Relaxed structures from a DFT study of Cr on Al's site in InAl7N8 (Cm)

They can include metastable forms and reference structures, such as a clean host or a free molecule. Learned potentials proposed many of the starting structures, and made any amorphous part.

A periodic cell (Al27CrIn4N32, charge +3), relaxed in r2SCAN:
64
Lattice="-5.0701 6.3149 5.4776 5.0701 6.3149 -5.4776 -5.1002 6.3149 -5.4806" pbc="T T T"
Al -0.032 10.964 -8.247
N -0.74 9.464 -7.435
Al -2.598 9.41 -7.257
Cr -2.529 12.63 -7.308
N -0.745 12.63 -7.305
N -2.951 12.631 -5.62
N -2.959 6.315 -5.476
N 1.909 6.316 -5.458
Al -5.124 9.471 -5.452
In 0.007 9.47 -5.483
N 2.112 9.465 -5.46
Al -5.125 15.79 -5.452
Al -0.045 6.315 -5.45
N -3.175 9.464 -5.448
Al -0.016 12.63 -5.363
N -3.176 15.797 -5.448
Al 2.567 7.872 -4.6
N -0.655 7.786 -4.457
Al -2.545 7.877 -4.517
N -5.756 7.996 -4.484
N -5.739 10.939 -4.469
Al -2.537 10.975 -4.5
N -0.69 11.159 -4.473
N -5.739 14.322 -4.469
Al -2.537 14.287 -4.499
N -5.756 17.265 -4.484
Al -5.102 7.983 -2.77
N -3.212 4.726 -2.705
Al -0.098 4.76 -2.711
N -3.212 7.905 -2.705
Al -0.099 7.871 -2.711
Al -5.101 11.049 -2.72
N -3.187 11.036 -2.728
Al -0.024 11.07 -2.719
Al -5.101 14.212 -2.72
N -3.187 14.224 -2.727
N 1.95 4.856 -2.642
N 1.95 7.776 -2.641
N -5.81 9.483 -1.957
N -0.718 12.63 -1.964
N -0.74 6.315 -1.949
Al -2.51 3.158 -1.821
N -0.574 3.169 -1.821
Al -2.632 6.315 -1.819
Al -7.668 9.537 -1.78
Al -2.51 9.474 -1.82
N -0.574 9.461 -1.821
Al -7.582 12.63 -1.832
N -5.667 12.631 -1.82
Al -2.601 12.63 -1.842
N -3.172 6.315 0.03
In -0.072 6.314 0.003
In -5.063 9.477 -0.005
N -2.958 9.48 0.018
In -10.129 12.631 -0.03
Al -2.503 11.074 0.877
Al -2.534 4.727 0.959
N -5.759 7.787 1.004
Al -2.534 7.903 0.96
Al -7.615 11.068 0.96
N -5.725 11.16 1.021
N -3.178 4.743 2.758
Al -5.093 7.876 2.758
N -3.178 7.889 2.758

A periodic cell (Al27CrIn4N32, charge +1, atomic moments summing to 1.8 μB), relaxed in r2SCAN:
64
Lattice="-5.0701 6.3149 5.4776 5.0701 6.3149 -5.4776 -5.1002 6.3149 -5.4806" pbc="T T T"
Al -0.04 11.013 -8.214
N -0.74 9.467 -7.442
Al -2.616 9.449 -7.29
Cr -2.535 12.63 -7.313
N -0.634 12.63 -7.289
Al -2.616 15.812 -7.29
N -2.968 6.315 -5.473
N 1.915 6.316 -5.454
N -3.17 9.468 -5.451
In 0 9.473 -5.488
N 2.11 9.472 -5.469
N -2.959 12.631 -5.508
N -3.17 15.792 -5.451
Al -0.04 6.315 -5.443
Al -5.123 9.472 -5.445
Al -0.031 12.63 -5.412
Al -5.123 15.789 -5.445
Al 2.547 7.889 -4.551
N -0.668 7.785 -4.465
Al -2.55 7.887 -4.52
N -5.756 8.002 -4.473
N -5.751 10.942 -4.47
Al -2.542 11.022 -4.516
N -0.676 11.159 -4.465
Al -2.542 14.239 -4.516
N -5.751 14.319 -4.47
N -5.756 17.259 -4.473
N -3.201 4.723 -2.71
Al -0.052 4.753 -2.72
N 1.9 4.773 -2.7
Al -5.11 7.933 -2.737
N -3.201 7.908 -2.71
Al -0.051 7.878 -2.72
N 1.901 7.859 -2.7
Al -5.106 11.041 -2.725
N -3.191 11.036 -2.721
Al -0.023 11.069 -2.721
Al -5.106 14.22 -2.725
N -3.191 14.224 -2.721
N -0.729 6.316 -1.96
N -5.81 9.479 -1.964
N -0.722 12.63 -1.963
Al -2.509 3.158 -1.826
N -0.583 3.161 -1.816
Al -2.618 6.315 -1.822
Al -2.509 9.473 -1.826
N -0.583 9.47 -1.816
Al -7.585 12.63 -1.829
N -5.667 12.63 -1.816
Al -2.608 12.63 -1.832
N -3.16 6.315 0.029
In -0.006 6.316 -0.006
In -5.07 9.474 -0.01
N -2.96 9.474 0.009
In -10.147 12.63 -0.016
Al -2.523 11.057 0.927
Al -2.535 4.734 0.956
N -5.746 7.787 1.012
Al -2.535 7.897 0.957
Al -7.62 11.058 0.957
N -5.738 11.16 1.013
N -3.178 4.753 2.762
Al -5.093 7.877 2.756
N -3.178 7.879 2.762

A periodic cell (Al27CrIn4N32, charge -1, atomic moments summing to 3.2 μB), relaxed in r2SCAN:
64
Lattice="-5.0701 6.3149 5.4776 5.0701 6.3149 -5.4776 -5.1002 6.3149 -5.4806" pbc="T T T"
Al -0.03 11.038 -8.194
N -0.738 9.474 -7.441
Al -2.635 9.479 -7.318
N -0.448 12.635 -7.265
Cr -2.493 12.668 -7.281
Al -2.633 15.783 -7.319
N -3 6.313 -5.476
N 1.91 6.315 -5.459
In 5.06 6.314 -5.476
N -3.176 9.47 -5.452
In 0.001 9.475 -5.488
N 2.108 9.497 -5.494
In -5.069 12.627 -5.502
N -3.179 15.786 -5.453
Al -0.04 6.315 -5.446
Al -5.125 9.475 -5.442
Al -0.025 12.631 -5.423
Al -5.128 15.783 -5.442
N -2.988 12.62 -5.309
N -0.696 7.785 -4.494
Al -2.563 7.891 -4.538
Al 2.523 7.914 -4.539
N -5.76 8.007 -4.463
N -5.754 10.944 -4.467
Al -2.543 11.035 -4.497
N -0.658 11.151 -4.45
Al -2.542 14.216 -4.503
N -5.753 14.312 -4.468
N -5.761 17.253 -4.463
N 1.821 4.616 -2.808
Al -0.036 7.896 -2.752
N 1.822 8.021 -2.825
N -3.177 4.714 -2.728
Al -0.031 4.735 -2.749
Al -5.098 7.912 -2.715
N -3.175 7.917 -2.727
Al -5.105 11.032 -2.724
N -3.194 11.018 -2.689
Al -0.01 11.067 -2.713
Al -5.105 14.229 -2.726
N -3.194 14.239 -2.692
N -0.717 6.316 -1.976
N -5.808 9.475 -1.963
N -0.726 12.629 -1.958
N -0.595 3.149 -1.809
Al -2.503 3.165 -1.83
Al -2.622 6.316 -1.824
Al -2.504 9.464 -1.825
N -0.594 9.48 -1.81
Al -7.588 12.63 -1.823
N -5.667 12.631 -1.821
Al -2.616 12.629 -1.831
N -3.137 6.315 0.042
N -2.963 9.449 -0.01
In -5.071 9.47 -0.009
Al -7.632 11.05 0.939
Al -2.53 4.74 0.961
N -5.729 7.792 1.028
Al -2.53 7.89 0.963
Al -2.55 11.033 0.951
N -5.765 11.16 0.987
N -3.169 4.775 2.771
Al -5.082 7.879 2.765
N -3.17 7.856 2.773

A periodic cell (Al27CrIn4N32, charge -3, atomic moments summing to 3.2 μB), relaxed in r2SCAN:
64
Lattice="-5.0701 6.3149 5.4776 5.0701 6.3149 -5.4776 -5.1002 6.3149 -5.4806" pbc="T T T"
In -0.041 12.631 -10.94
Al -0.077 11.036 -8.19
N -0.748 9.459 -7.435
Al -2.639 9.498 -7.312
N -0.433 12.63 -7.289
Al -2.64 15.763 -7.312
Cr -2.727 12.626 -7.151
N -3.001 6.316 -5.454
N 1.924 6.316 -5.461
In 0.037 9.451 -5.492
N 2.134 9.516 -5.489
Al -0.031 6.315 -5.427
Al -5.122 9.526 -5.434
N -3.168 9.467 -5.434
Al -0.272 12.63 -5.396
Al -5.122 15.736 -5.434
N -3.168 15.793 -5.434
N -2.614 12.631 -5.123
N -0.685 7.785 -4.491
Al -2.554 7.889 -4.51
Al 2.531 7.927 -4.534
N -5.759 8.027 -4.477
N -5.745 11.004 -4.47
N -5.743 14.256 -4.472
N -5.759 17.234 -4.477
Al -2.491 10.993 -4.439
N -0.606 11.06 -4.395
Al -2.49 14.269 -4.438
N 1.805 4.565 -2.87
N 1.805 8.065 -2.867
N -3.241 4.669 -2.739
Al -0.042 4.797 -2.7
Al -0.042 7.835 -2.701
Al -5.148 7.909 -2.712
N -3.241 7.962 -2.74
Al -5.108 11.043 -2.732
N -3.195 11.009 -2.65
Al 0.024 11.043 -2.683
Al -5.107 14.217 -2.733
N -3.195 14.253 -2.649
N -0.99 6.316 -2.115
N -5.819 9.486 -1.957
N -0.706 12.63 -1.955
Al -2.498 3.188 -1.817
N -0.593 3.16 -1.79
Al -2.8 6.316 -1.822
Al -2.498 9.444 -1.819
N -0.593 9.471 -1.789
Al -7.574 12.631 -1.797
N -5.656 12.631 -1.798
Al -2.602 12.63 -1.834
In 0.17 6.313 -0.19
N -2.936 9.43 -0.012
In -5.032 9.497 -0.015
N -3.231 6.316 0.067
Al -2.539 11.019 0.941
Al -2.534 4.784 0.956
Al -2.533 7.847 0.956
Al -7.624 11.057 0.968
N -5.756 11.161 0.987
N -5.675 7.886 1.082
N -3.145 4.782 2.801
N -3.145 7.85 2.801
Al -5.046 7.903 2.795

A periodic cell (Al27CrIn4N32, charge -2, atomic moments summing to 3.7 μB), relaxed in r2SCAN:
64
Lattice="-5.0701 6.3149 5.4776 5.0701 6.3149 -5.4776 -5.1002 6.3149 -5.4806" pbc="T T T"
Al -0.029 11.04 -8.186
N -0.735 9.464 -7.44
Cr -2.446 12.631 -7.413
Al -2.635 9.485 -7.315
N -0.287 12.631 -7.253
Al -2.634 15.776 -7.315
N -3.008 6.315 -5.473
N 1.902 6.315 -5.472
In 5.05 6.316 -5.463
N -3.178 9.472 -5.451
In 0.008 9.474 -5.484
N 2.113 9.487 -5.48
N -3.178 15.788 -5.451
Al -0.041 6.314 -5.449
Al -5.126 9.481 -5.443
Al -0.016 12.629 -5.414
Al -5.126 15.781 -5.443
N -2.998 12.63 -5.292
N -0.705 7.782 -4.502
Al -2.568 7.897 -4.536
Al 2.527 7.89 -4.495
N -5.751 8.018 -4.463
N -5.748 10.952 -4.474
Al -2.545 11.055 -4.513
Al -2.544 14.205 -4.513
N -5.748 14.309 -4.475
N -5.751 17.244 -4.463
N -0.656 11.148 -4.443
N 1.767 4.548 -2.83
N 1.766 8.084 -2.83
N -3.171 4.69 -2.735
Al -0.056 4.74 -2.745
Al -5.099 7.906 -2.71
N -3.171 7.942 -2.735
Al -0.056 7.89 -2.747
Al -5.1 11.035 -2.734
N -3.191 11.021 -2.691
Al -0.009 11.063 -2.707
Al -5.1 14.226 -2.734
N -3.191 14.241 -2.691
N -0.776 6.316 -1.984
N -5.805 9.482 -1.963
N -0.725 12.63 -1.954
N -0.608 3.142 -1.801
Al -2.508 3.159 -1.82
Al -2.689 6.316 -1.821
Al -2.508 9.473 -1.82
N -0.608 9.488 -1.801
Al -7.589 12.63 -1.819
N -5.669 12.631 -1.824
Al -2.618 12.631 -1.836
In 0.058 6.314 -0.063
In -5.062 9.472 -0.006
N -2.956 9.459 -0.003
N -3.125 6.316 0.072
Al -7.637 11.048 0.942
Al -2.522 4.737 0.968
N -5.724 7.797 1.034
Al -2.521 7.895 0.969
Al -2.543 11.056 0.983
N -5.775 11.163 0.977
N -3.167 4.779 2.781
Al -5.079 7.883 2.771
N -3.167 7.852 2.781

A periodic cell (Al27CrIn4N32, atomic moments summing to 2.6 μB), relaxed in r2SCAN:
64
Lattice="-5.0701 6.3149 5.4776 5.0701 6.3149 -5.4776 -5.1002 6.3149 -5.4806" pbc="T T T"
Al -0.035 11.03 -8.204
N -0.742 9.475 -7.441
Al -2.628 9.465 -7.307
Cr -2.551 12.631 -7.292
N -0.562 12.631 -7.27
Al -2.628 15.796 -7.308
N -2.989 6.316 -5.478
N 1.91 6.316 -5.462
N -3.172 9.478 -5.452
In 0.001 9.473 -5.489
N 2.109 9.486 -5.48
In -5.075 12.63 -5.487
N -3.173 15.783 -5.452
Al -0.042 6.315 -5.448
Al -5.124 9.479 -5.443
N -2.957 12.63 -5.368
Al -0.037 12.631 -5.419
Al -5.124 15.782 -5.443
N -0.684 7.785 -4.481
Al -2.557 7.891 -4.534
Al 2.536 7.898 -4.549
N -5.755 8.005 -4.47
N -5.752 10.948 -4.469
Al -2.536 11.031 -4.488
N -0.661 11.151 -4.455
Al -2.536 14.23 -4.489
N -5.752 14.313 -4.469
N -5.756 17.255 -4.47
N 1.864 4.706 -2.776
N 1.865 7.926 -2.778
N -3.188 4.723 -2.72
Al -0.039 4.749 -2.741
Al -5.104 7.917 -2.727
N -3.187 7.91 -2.721
Al -0.037 7.882 -2.742
Al -5.108 11.034 -2.724
N -3.194 11.021 -2.694
Al -0.016 11.066 -2.717
Al -5.108 14.227 -2.724
N -3.194 14.238 -2.695
N -0.717 6.316 -1.963
N -5.812 9.47 -1.964
N -0.724 12.63 -1.962
Al -2.503 3.167 -1.825
N -0.583 3.16 -1.816
Al -2.613 6.316 -1.822
Al -2.502 9.464 -1.823
N -0.582 9.47 -1.816
Al -7.587 12.631 -1.827
N -5.669 12.63 -1.82
Al -2.614 12.63 -1.831
N -3.156 6.315 0.032
In -5.069 9.473 -0.011
N -2.961 9.461 -0.001
Al -2.535 11.049 0.93
Al -7.628 11.055 0.943
Al -2.532 4.741 0.955
N -5.732 7.795 1.023
Al -2.532 7.889 0.955
N -5.755 11.161 0.997
N -3.173 4.761 2.765
Al -5.086 7.879 2.761
N -3.174 7.871 2.764
In -5.066 6.316 5.469

A periodic cell (Al27CrIn4N32, charge +2, atomic moments summing to 0.9 μB), relaxed in r2SCAN:
64
Lattice="-5.0701 6.3149 5.4776 5.0701 6.3149 -5.4776 -5.1002 6.3149 -5.4806" pbc="T T T"
Al -0.043 10.993 -8.223
N -0.745 9.463 -7.441
Al -2.613 9.434 -7.278
Cr -2.538 12.631 -7.299
N -0.696 12.63 -7.291
Al -2.613 15.827 -7.278
N -2.935 12.631 -5.558
N -2.958 6.315 -5.476
N 1.914 6.316 -5.455
N -3.173 9.464 -5.452
In 0.001 9.469 -5.488
N 2.112 9.468 -5.464
N -3.173 15.797 -5.453
Al -0.042 6.315 -5.442
Al -5.122 9.466 -5.448
Al -0.019 12.63 -5.392
Al -5.122 15.794 -5.448
Al 2.558 7.88 -4.569
N -0.661 7.787 -4.458
Al -2.549 7.883 -4.517
N -5.754 7.997 -4.476
N -5.739 10.94 -4.472
Al -2.544 10.997 -4.509
N -0.686 11.16 -4.474
N -5.739 14.32 -4.472
Al -2.544 14.264 -4.509
N -5.754 17.264 -4.476
N -3.209 4.727 -2.705
Al -0.068 4.755 -2.712
N 1.92 4.828 -2.68
N 1.919 7.803 -2.68
N -3.209 7.904 -2.705
Al -0.068 7.876 -2.713
Al -5.114 7.953 -2.745
Al -5.104 11.045 -2.722
N -3.189 11.036 -2.723
Al -0.027 11.07 -2.723
Al -5.104 14.216 -2.722
N -3.189 14.225 -2.723
N -0.731 6.315 -1.955
N -5.816 9.483 -1.963
N -0.72 12.63 -1.966
Al -2.509 3.158 -1.823
N -0.58 3.163 -1.818
Al -2.62 6.316 -1.821
Al -2.509 9.473 -1.824
N -0.58 9.468 -1.818
Al -7.582 12.631 -1.832
N -5.666 12.63 -1.816
Al -2.605 12.63 -1.835
N -3.163 6.315 0.029
In -0.03 6.316 -0.002
In -5.068 9.477 -0.01
N -2.958 9.477 0.014
In -10.134 12.63 -0.024
Al -2.512 11.066 0.909
Al -2.531 4.73 0.956
N -5.755 7.785 1.004
Al -2.531 7.901 0.956
Al -7.619 11.063 0.96
N -5.731 11.159 1.02
N -3.18 4.747 2.756
Al -5.097 7.876 2.755
N -3.18 7.884 2.756

A periodic cell (Al27CrIn4N32, charge +3), relaxed in r2SCAN:
64
Lattice="-5.0701 6.3149 5.4776 5.0701 6.3149 -5.4776 -5.1002 6.3149 -5.4806" pbc="T T T"
Al -0.037 11.035 -8.199
Al -2.604 9.457 -7.371
N -0.736 9.464 -7.431
Al -2.522 12.624 -7.303
N -0.586 12.635 -7.3
Al -2.618 15.795 -7.302
In 0.02 9.524 -5.513
N 2.101 9.466 -5.456
In -5.087 12.633 -5.48
N -2.978 12.615 -5.478
N -3.166 15.805 -5.454
N 1.896 6.319 -5.443
N -2.959 6.424 -5.399
N -3.119 9.37 -5.395
Al -0.035 12.645 -5.443
Al -5.116 15.783 -5.431
N -0.831 7.797 -4.459
Cr -2.568 7.891 -4.52
Al 2.52 7.891 -4.514
N -5.77 7.992 -4.471
N -5.749 10.94 -4.471
Al -2.518 11.106 -4.477
N -0.658 11.156 -4.457
Al -2.548 14.205 -4.525
N -5.753 14.317 -4.468
N -5.752 17.254 -4.463
N -3.147 7.901 -2.834
N -3.194 4.706 -2.703
N 1.899 4.746 -2.703
Al -0.012 4.755 -2.716
Al -5.182 7.903 -2.731
N 1.875 7.88 -2.717
Al -5.107 11.029 -2.727
N -3.192 11.042 -2.711
Al 0.001 11.077 -2.715
Al -5.093 14.226 -2.735
N -3.186 14.225 -2.717
Al -0.014 7.891 -2.642
N -0.724 6.321 -1.967
N -5.793 9.467 -1.964
N -0.711 12.631 -1.959
Al -7.569 12.651 -1.895
Al -2.504 3.136 -1.822
N -0.573 3.159 -1.807
Al -2.586 6.244 -1.797
N -0.581 9.485 -1.813
Al -2.472 9.551 -1.799
N -5.678 12.634 -1.81
Al -2.612 12.647 -1.828
Al -0.115 3.148 0.037
N -3.154 6.321 0.017
In -5.083 9.465 -0.002
N -2.972 9.471 -0.005
Al -5.085 12.573 -0.009
In -0.067 12.618 -0.008
Al -2.527 7.896 0.938
Al -2.533 4.744 0.962
N -5.745 7.786 1.012
Al -7.609 10.994 1.007
Al -2.543 11.043 0.961
N -5.752 11.179 1.013
Al -5.092 7.879 2.747
N -3.161 4.768 2.783
N -3.178 7.876 2.758

A periodic cell (Al27CrIn4N32, charge +1, atomic moments summing to 1.8 μB), relaxed in r2SCAN:
64
Lattice="-5.0701 6.3149 5.4776 5.0701 6.3149 -5.4776 -5.1002 6.3149 -5.4806" pbc="T T T"
Al -0.034 11.045 -8.195
N -0.732 9.481 -7.432
Al -2.612 9.48 -7.33
Al -2.52 12.639 -7.299
N -0.594 12.642 -7.289
Al -2.624 15.801 -7.298
N -2.969 6.337 -5.455
Al -0.038 6.3 -5.451
In 5.061 6.318 -5.479
In 0.003 9.496 -5.487
N 2.106 9.479 -5.456
In -5.087 12.641 -5.477
N -2.976 12.639 -5.468
N 1.904 6.33 -5.441
N -3.165 9.48 -5.442
Al -0.034 12.644 -5.434
Al -5.119 15.797 -5.431
N -3.167 15.805 -5.445
N -0.709 7.793 -4.458
Cr -2.572 7.914 -4.519
Al 2.539 7.901 -4.514
N -5.747 8.009 -4.462
N -5.754 10.953 -4.46
Al -2.532 11.091 -4.498
N -0.66 11.169 -4.457
Al -2.546 14.22 -4.516
N -5.752 14.328 -4.461
N -5.754 17.268 -4.46
N -3.189 4.725 -2.703
Al -0.015 4.763 -2.713
N 1.899 4.763 -2.704
Al -5.131 7.918 -2.714
N -3.181 7.92 -2.715
Al -0.021 7.889 -2.687
N 1.889 7.888 -2.711
Al -5.102 11.041 -2.719
N -3.186 11.046 -2.705
Al -0.012 11.082 -2.713
Al -5.097 14.237 -2.722
N -3.185 14.238 -2.708
N -0.718 6.324 -1.952
N -5.803 9.481 -1.955
N -0.719 12.64 -1.951
Al -2.504 3.162 -1.816
N -0.58 3.167 -1.805
Al -2.596 6.297 -1.806
Al -2.487 9.513 -1.804
N -0.578 9.488 -1.807
Al -7.574 12.648 -1.849
N -5.665 12.64 -1.813
Al -2.612 12.647 -1.818
Al -0.058 3.17 0.042
N -3.153 6.327 0.033
In -5.073 9.479 0
N -2.963 9.483 0.013
Al -2.534 4.749 0.966
N -5.739 7.794 1.019
Al -2.529 7.905 0.956
Al -7.605 11.038 0.983
Al -2.537 11.063 0.962
N -5.736 11.168 1.021
N -3.169 4.771 2.779
Al -5.091 7.887 2.76
N -3.173 7.887 2.769

A periodic cell (Al27CrIn4N32, charge -1, atomic moments summing to 3.3 μB), relaxed in r2SCAN:
64
Lattice="-5.0701 6.3149 5.4776 5.0701 6.3149 -5.4776 -5.1002 6.3149 -5.4806" pbc="T T T"
Al -0.034 11.039 -8.196
N -0.742 9.474 -7.441
Al -2.643 9.494 -7.312
Al -2.522 12.632 -7.296
N -0.61 12.622 -7.285
Al -2.636 15.796 -7.297
In -5.048 6.325 -5.488
Al -0.029 6.287 -5.45
N 1.931 6.311 -5.464
In -0.041 9.435 -5.47
N 2.092 9.465 -5.478
N -3.262 9.639 -5.548
In -5.085 12.619 -5.47
N -2.98 12.658 -5.466
Al -0.039 12.619 -5.438
Al -5.121 15.792 -5.434
N -3.176 15.77 -5.443
Cr -2.559 7.889 -4.506
Al 2.535 7.89 -4.523
N -5.742 8.011 -4.461
N -5.786 10.946 -4.458
Al -2.567 11.058 -4.536
N -0.681 11.15 -4.467
Al -2.546 14.214 -4.521
N -5.758 14.318 -4.466
N -5.743 17.27 -4.464
N -0.557 7.723 -4.441
N -3.19 4.726 -2.715
Al -0.02 4.757 -2.726
N 1.894 4.78 -2.734
Al -5.11 7.921 -2.694
Al -0.005 7.864 -2.702
N 1.912 7.879 -2.701
Al -5.107 11.031 -2.728
N -3.192 11.04 -2.713
Al -0.025 11.064 -2.724
Al -5.107 14.227 -2.724
N -3.192 14.23 -2.716
N -3.242 7.94 -2.523
N -5.826 9.488 -1.95
N -0.721 12.63 -1.96
N -0.72 6.308 -1.939
Al -7.584 12.615 -1.866
Al -2.518 3.162 -1.829
N -0.606 3.156 -1.832
Al -2.613 6.329 -1.814
Al -2.504 9.481 -1.802
N -0.577 9.472 -1.805
N -5.659 12.628 -1.835
Al -2.608 12.632 -1.83
N -8.035 12.504 -0.098
Al -0.034 3.185 0.022
N -3.162 6.305 0.049
In -5.053 9.457 -0.014
N -2.949 9.495 0.039
Al -2.555 4.724 0.948
Al -7.606 11.042 0.947
N -5.738 7.779 1.011
Al -2.537 7.898 0.953
N -5.729 11.134 1.008
Al -2.52 11.071 0.957
N -3.189 4.737 2.739
Al -5.093 7.876 2.754
N -3.178 7.881 2.757

A periodic cell (Al27CrIn4N32, charge -3, atomic moments summing to 3.2 μB), relaxed in r2SCAN:
64
Lattice="-5.0701 6.3149 5.4776 5.0701 6.3149 -5.4776 -5.1002 6.3149 -5.4806" pbc="T T T"
Al -0.036 11.068 -8.229
N -0.737 9.487 -7.48
Al -2.631 9.488 -7.3
Al -2.526 12.643 -7.282
N -0.617 12.629 -7.269
Al -2.634 15.805 -7.29
N 1.83 6.308 -5.465
In -0.114 9.441 -5.483
N 2.01 9.488 -5.502
N -3.228 9.674 -5.539
In -5.087 12.622 -5.464
N -2.98 12.668 -5.45
In -4.938 6.494 -5.412
Al -5.114 9.411 -5.414
Al -0.024 12.622 -5.434
Al -5.125 15.841 -5.449
N -3.179 15.756 -5.432
Cr -2.725 7.689 -4.605
Al 2.375 7.894 -4.515
N -5.778 10.931 -4.487
Al -2.556 11.07 -4.53
N -0.679 11.172 -4.459
Al -2.526 14.214 -4.513
N -5.742 14.352 -4.5
N -5.743 17.326 -4.5
N -0.571 7.768 -4.428
N -5.991 8.116 -4.361
Al -5.086 11.026 -2.762
Al -5.068 14.257 -2.767
N -3.19 4.711 -2.706
Al 0.021 4.732 -2.663
N 1.925 4.784 -2.715
Al -5.139 7.93 -2.725
Al -0.043 7.868 -2.704
N -3.178 11.037 -2.718
Al -0.037 11.078 -2.709
N -3.161 14.244 -2.72
N 1.857 7.879 -2.643
N -3.277 7.957 -2.492
Al -7.513 12.6 -1.954
N -5.585 12.651 -1.995
N -0.729 6.298 -1.931
N -5.822 9.518 -1.92
N -0.737 12.615 -1.918
N -0.598 3.139 -1.788
Al -2.512 3.161 -1.807
Al -2.628 6.341 -1.842
Al -2.506 9.483 -1.812
N -0.586 9.482 -1.808
Al -2.631 12.632 -1.783
N -7.444 12.323 -0.201
N -3.148 6.31 0.044
In -5.014 9.439 -0.006
N -2.921 9.51 0.038
Al -5.433 12.567 0.008
Al -2.553 4.7 0.925
Al -2.517 7.914 0.939
Al -2.533 11.124 0.938
N -5.719 7.767 1.032
Al -7.538 10.977 0.98
N -5.658 11.025 1.115
N -3.198 4.728 2.709
N -3.163 7.881 2.734
Al -5.087 7.855 2.803

A periodic cell (Al27CrIn4N32, charge -2, atomic moments summing to 3.8 μB), relaxed in r2SCAN:
64
Lattice="-5.0701 6.3149 5.4776 5.0701 6.3149 -5.4776 -5.1002 6.3149 -5.4806" pbc="T T T"
Al -0.033 11.044 -8.206
N -0.742 9.478 -7.459
Al -2.64 9.493 -7.314
Al -2.526 12.628 -7.289
N -0.62 12.614 -7.283
Al -2.636 15.796 -7.289
N -3.261 9.678 -5.577
Al -0.044 6.295 -5.452
In -0.074 9.453 -5.476
N 2.071 9.478 -5.493
In -5.081 12.619 -5.476
N -2.977 12.655 -5.456
In -4.998 6.389 -5.448
Al -5.122 9.483 -5.447
Al -0.03 12.623 -5.442
Al -5.113 15.804 -5.436
N -3.172 15.751 -5.434
N -0.482 7.743 -4.457
Cr -2.642 7.85 -4.464
Al 2.464 7.896 -4.524
N -5.78 10.948 -4.461
Al -2.563 11.043 -4.534
N -0.681 11.17 -4.459
Al -2.539 14.207 -4.52
N -5.75 14.323 -4.471
N -5.732 17.29 -4.476
N -5.835 8.04 -4.449
N -3.192 4.712 -2.711
Al -0.014 4.756 -2.727
N 1.898 4.782 -2.743
Al -5.119 7.919 -2.712
Al -0.011 7.869 -2.715
N 1.907 7.876 -2.675
Al -5.104 11.031 -2.731
N -3.19 11.044 -2.709
Al -0.018 11.07 -2.718
Al -5.101 14.228 -2.726
N -3.184 14.224 -2.716
N -3.289 7.938 -2.427
N -0.72 6.307 -1.942
N -5.83 9.495 -1.947
Al -7.577 12.603 -1.88
N -0.707 12.634 -1.939
Al -2.517 3.158 -1.825
N -0.604 3.154 -1.834
Al -2.618 6.329 -1.825
Al -2.498 9.476 -1.812
N -0.571 9.478 -1.803
N -5.651 12.63 -1.849
Al -2.595 12.629 -1.821
N -8.018 12.41 -0.148
In -5.035 9.459 -0.021
N -2.933 9.501 0.045
N -3.144 12.614 0.005
N -3.155 6.298 0.052
Al -2.552 4.714 0.939
Al -2.528 7.896 0.946
Al -7.601 11.031 0.949
N -5.729 7.782 1.01
N -5.721 11.126 1.011
Al -2.507 11.082 0.951
N -3.186 4.724 2.721
N -3.174 7.878 2.748
Al -5.088 7.874 2.758

A periodic cell (Al27CrIn4N32, atomic moments summing to 2.6 μB), relaxed in r2SCAN:
64
Lattice="-5.0701 6.3149 5.4776 5.0701 6.3149 -5.4776 -5.1002 6.3149 -5.4806" pbc="T T T"
Al -0.03 11.049 -8.194
N -0.732 9.484 -7.434
Al -2.622 9.488 -7.311
Al -2.52 12.642 -7.292
N -0.599 12.641 -7.283
Al -2.633 15.801 -7.299
In -5.067 6.323 -5.487
Al -0.04 6.307 -5.452
N -3.193 9.544 -5.468
In -0.015 9.469 -5.475
N 2.103 9.475 -5.469
In -5.088 12.641 -5.476
N -2.98 12.648 -5.462
N 1.913 6.329 -5.445
Al -5.133 9.494 -5.441
Al -0.037 12.637 -5.431
Al -5.122 15.8 -5.43
N -3.173 15.788 -5.444
N -0.659 7.767 -4.461
Cr -2.598 7.887 -4.506
Al 2.545 7.9 -4.518
N -5.734 8.012 -4.457
N -5.763 10.954 -4.462
Al -2.55 11.072 -4.51
N -0.671 11.164 -4.46
Al -2.547 14.219 -4.517
N -5.753 14.329 -4.459
N -5.747 17.277 -4.46
N -3.183 4.738 -2.712
Al -0.016 4.766 -2.718
N 1.898 4.775 -2.705
Al -5.115 7.932 -2.695
Al -0.02 7.886 -2.703
N 1.897 7.886 -2.709
Al -5.101 11.042 -2.724
N -3.186 11.052 -2.702
Al -0.018 11.079 -2.719
Al -5.098 14.237 -2.719
N -3.183 14.242 -2.708
N -3.215 7.96 -2.59
N -0.719 12.64 -1.952
N -0.723 6.324 -1.949
N -5.818 9.494 -1.95
Al -7.57 12.624 -1.868
Al -2.505 3.172 -1.823
N -0.584 3.17 -1.811
Al -2.609 6.327 -1.797
Al -2.496 9.509 -1.789
N -0.576 9.487 -1.805
N -5.656 12.637 -1.828
Al -2.609 12.647 -1.816
N -8.019 12.566 -0.061
N -3.159 6.323 0.05
In -5.061 9.472 -0.004
N -2.954 9.5 0.042
Al -2.539 4.738 0.955
N -5.739 7.791 1.019
Al -2.531 7.909 0.963
Al -7.601 11.037 0.955
Al -2.528 11.079 0.969
N -5.728 11.157 1.016
N -3.18 4.753 2.751
Al -5.089 7.887 2.762
N -3.173 7.886 2.771
